Relaxed structures from a DFT study of a regular Zn-O bond near the interface of amorphous Al2O3 on amorphous InGaZn4O7

They can include metastable forms and reference structures, such as a clean host or a free molecule. Learned potentials proposed many of the starting structures, and made any amorphous part.

A reaction's end (Al52Ga11H2In11O156Zn44), relaxed in HSE06:
276
Lattice="11 0 0 0 11 0 0 0 25.5228" pbc="T T T"
Zn 3.357 4.418 0.012
O 2.083 0.347 0.07
Al 3.522 1.331 0.125
O 8.557 7.807 0.163
Al 10.595 4.618 0.297
Zn 0.601 1.561 0.354
Zn 2.183 7.071 0.403
Zn 10.51 7.896 0.408
Zn 5.041 8.605 0.357
Ga 6.636 0.515 0.503
O 6.986 9.757 0.563
In 7.591 5.893 0.655
O 3.177 8.919 0.768
O 3.149 5.753 1.314
Zn 8.594 2.325 1.423
O 6.005 7.239 1.405
O 3.948 1.871 1.783
O 10.366 1.56 1.884
O 1.746 3.462 1.866
H 2.614 3.068 2.02
O 7.638 4.006 2
O 6.872 1.342 2.122
O 10.521 4.602 2.07
O 0.925 7.511 2.085
In 7.759 8.498 2.109
Zn 4.528 6.509 2.427
In 5.751 3.136 2.496
Zn 1.436 5.447 2.451
O 8.53 6.61 2.547
Zn 2.386 8.854 2.627
Zn 10.745 10.902 2.813
O 9.594 9.325 2.958
Zn 0.385 2.833 3.143
O 1.719 10.645 3.085
Ga 3.114 0.894 3.199
O 4.8 4.806 3.368
Zn 10.571 7.656 3.519
In 8.941 4.833 3.565
O 3.833 7.898 3.641
O 7.02 9.584 3.674
Zn 6.42 0.58 3.917
O 4.502 10.953 3.89
O 2.31 2.223 4.204
O 1.932 5.442 4.423
O 5.743 2.446 4.459
Zn 5.332 8.92 4.462
Ga 8.724 9.968 4.626
O 10.257 3.393 4.66
O 10.341 0.12 4.806
In 3.344 3.863 4.816
Zn 5.773 5.66 4.861
O 0.956 8.359 4.871
O 9.952 6.314 4.985
Zn 2.623 7.277 5.069
Zn 1.098 10.306 5.18
O 7.613 4.972 5.254
O 7.772 0.371 5.426
O 6.375 7.321 5.547
In 0.355 4.838 5.729
Zn 4.33 0.427 5.789
O 8.945 8.609 5.836
Ga 8.156 6.829 5.893
Zn 9.474 1.502 5.966
O 4.686 4.603 6.136
In 6.534 3.202 6.239
O 5.169 9.7 6.233
O 2.474 0.145 6.266
In 10.774 7.939 6.598
O 1.827 3.618 6.685
O 3.265 7.69 6.845
Zn 1.575 1.667 6.927
Zn 6.704 10.76 6.959
O 5.444 1.421 7.075
O 8.263 2.441 7.189
Zn 5.342 8.077 7.231
O 0.562 6.149 7.41
Zn 2.786 9.539 7.501
O 10.782 1.475 7.589
O 0.767 9.421 7.551
O 8.734 6.854 7.73
Zn 4.716 5.076 8.027
O 6.298 4.02 8.226
Zn 2.34 6.765 8.242
Ga 1.987 3.811 8.546
O 6.827 9.631 8.505
Zn 4.263 1.158 8.6
Zn 9.753 2.844 8.573
O 5.612 6.733 8.556
Zn 0.085 10.84 8.647
Zn 7.029 2.333 8.831
O 2.597 2.114 8.904
Zn 7.339 5.624 8.85
O 3.876 10.275 8.949
Zn 10.256 5.712 8.953
O 3.125 5.108 9.133
In 8.398 8.486 9.144
O 0.413 4.003 9.432
O 8.814 4.457 9.366
O 9.541 10.13 9.709
O 2.375 7.734 9.858
O 5.705 1.397 9.96
O 8.599 2.033 10.098
Zn 5.736 10.223 10.11
O 10.453 7.136 10.252
O 1.206 10.97 10.264
O 7.558 7.088 10.421
Zn 5.555 7.281 10.409
In 2.873 9.607 10.709
Ga 8.586 0.359 10.836
In 2.168 1.694 10.987
Ga 8.44 3.677 11.117
Ga 1.092 7.269 11.053
Zn 3.475 5.109 11.242
O 4.781 8.836 11.262
Ga 5.42 2.469 11.408
O 6.622 3.888 11.369
Zn 0.413 4.399 11.397
Zn 10.817 9.99 11.394
O 7.187 10.406 11.405
O 3.721 3.186 11.528
Zn 8.993 6.955 11.739
O 3.493 0.316 11.835
O 9.61 4.942 11.855
O 1.705 5.779 12.049
O 4.953 6.14 11.95
O 1.206 8.811 12.042
O 9.809 0.418 12.191
O 0.739 2.654 12.159
O 9.408 8.646 12.659
Zn 6.477 5.298 12.778
O 8.471 2.638 12.899
Zn 4.737 7.841 12.991
Zn 7.759 9.586 13.043
O 5.633 1.638 13.15
Ga 10.197 1.974 13.125
Al 4.12 0.547 13.433
O 7.996 6.239 13.622
Zn 0.025 8.596 13.689
Zn 9.665 5.294 13.803
O 3.002 7.548 13.878
Al 1.998 6.089 14.024
Ga 7.117 2.432 14.117
Zn 4.303 3.271 14.062
O 6.336 8.328 14.117
Zn 1.565 2.704 14.154
O 2.723 4.451 14.226
O 0.217 6.686 14.228
O 3.188 1.676 14.296
O 6.182 4.074 14.34
O 4.223 9.997 14.345
O 0.194 1.265 14.437
O 10.547 3.751 14.392
O 7.209 10.637 14.622
O 1.235 9.645 14.846
Al 2.851 8.935 14.939
Al 7.564 7.319 14.975
Al 5.784 9.767 15.254
Al 0.359 0.015 15.569
O 7.787 1.895 15.771
O 9.026 7.841 15.847
Al 8.116 0.19 15.989
O 4.343 5.716 15.996
O 1.815 6.031 15.98
Al 0.177 6.725 16.049
O 9.705 10.436 15.968
Al 10.752 3.798 16.108
Al 2.957 4.461 16.13
Al 5.881 4.785 16.052
O 4.577 3.267 16.158
O 6.826 6.377 16.244
O 1.486 3.282 16.256
O 5.315 0.177 16.552
O 10.084 5.44 16.58
O 3.171 8.424 16.584
O 6.333 8.908 16.706
O 7.374 4.165 16.976
Al 9.715 8.976 16.969
O 0.885 0.562 17.071
Al 4.822 1.797 17.098
O 0.314 8.203 17.062
O 9.835 2.895 17.235
Al 3.493 6.521 17.385
Al 1.599 2.025 17.521
Al 7.945 2.553 17.516
Al 8.51 5.399 17.518
O 7.714 0.012 17.727
Al 6.401 7.476 17.798
Al 1.903 8.663 17.812
O 3.264 1.545 17.921
O 3.051 4.763 17.906
Al 6.056 10.257 17.971
O 6.148 2.347 18.197
O 5.001 6.583 18.425
O 7.762 6.625 18.571
O 2.405 7.219 18.615
O 9.455 9.436 18.666
O 2.185 10.043 18.821
O 1.071 2.972 18.91
O 8.77 1.909 19.071
Al 10.168 3.094 19.078
O 9.136 4.593 19.08
O 5.964 8.84 19.085
Al 8.91 0.148 19.228
Al 3.296 0.346 19.22
O 5.051 0.138 19.31
Al 2.48 4.218 19.444
Al 5.708 3.132 19.692
O 3.909 3.15 20.042
O 6.419 4.722 20.043
O 1.118 5.32 20.043
Al 8.157 5.647 20.135
Al 5.165 5.969 20.07
O 0.701 8.423 20.137
Al 9.976 8.511 20.059
O 10.643 0.256 20.247
Al 2.006 6.986 20.317
Al 1.152 10.153 20.402
O 9.321 6.999 20.472
O 7.718 10.84 20.548
O 3.538 5.626 20.612
Al 5.014 8.681 20.57
O 2.416 0.436 20.759
Al 6.064 0.378 20.836
O 10.501 3.04 20.917
O 3.282 8.383 20.975
O 5.843 2.096 21.115
O 5.818 7.192 21.195
Al 0.558 4.365 21.373
Al 10.719 1.437 21.639
O 9.465 9.197 21.631
O 5.268 10.027 21.661
Al 4.167 2.666 21.778
O 2.18 3.747 21.989
O 8.294 5.587 22.017
O 1.81 6.672 22.119
Al 8.983 7.326 22.186
Al 8.373 10.514 22.21
O 0.919 10.082 22.341
Al 2.32 0.339 22.546
O 9.217 1.14 22.504
Al 3.248 5.373 22.463
O 3.92 1.191 22.733
O 4.685 4.129 22.703
Al 2.937 8.107 22.74
O 1.049 1.63 22.882
O 10.764 4.861 22.881
O 6.809 0.364 22.996
O 7.591 7.942 23.036
O 4.168 6.861 23.146
Al 5.921 7.27 23.09
O 7.576 3.4 23.288
Al 8.977 4.603 23.267
O 10.403 7.512 23.257
Al 10.586 9.325 23.365
Al 5.03 10.637 23.376
Al 7.895 1.684 23.53
O 3.212 9.914 23.501
Al 0.797 6.378 23.625
Al 1.596 3.25 23.721
Al 6.078 4.287 23.763
O 8.932 9.976 23.873
O 2.228 5.07 24.014
O 5.707 8.925 24.087
O 6.427 5.907 24.249
O 1.919 7.893 24.209
Al 7.676 8.927 24.55
O 2.954 2.713 24.778
O 0.258 3.211 24.969
O 9.012 4.817 25.035
Al 2.065 9.615 25.008
O 5.017 0.545 25.088
O 0.26 9.519 25.07
H 5.344 2.727 25.228
O 7.951 1.55 25.259
O 5.498 3.665 25.392
O 0.334 6.151 25.385
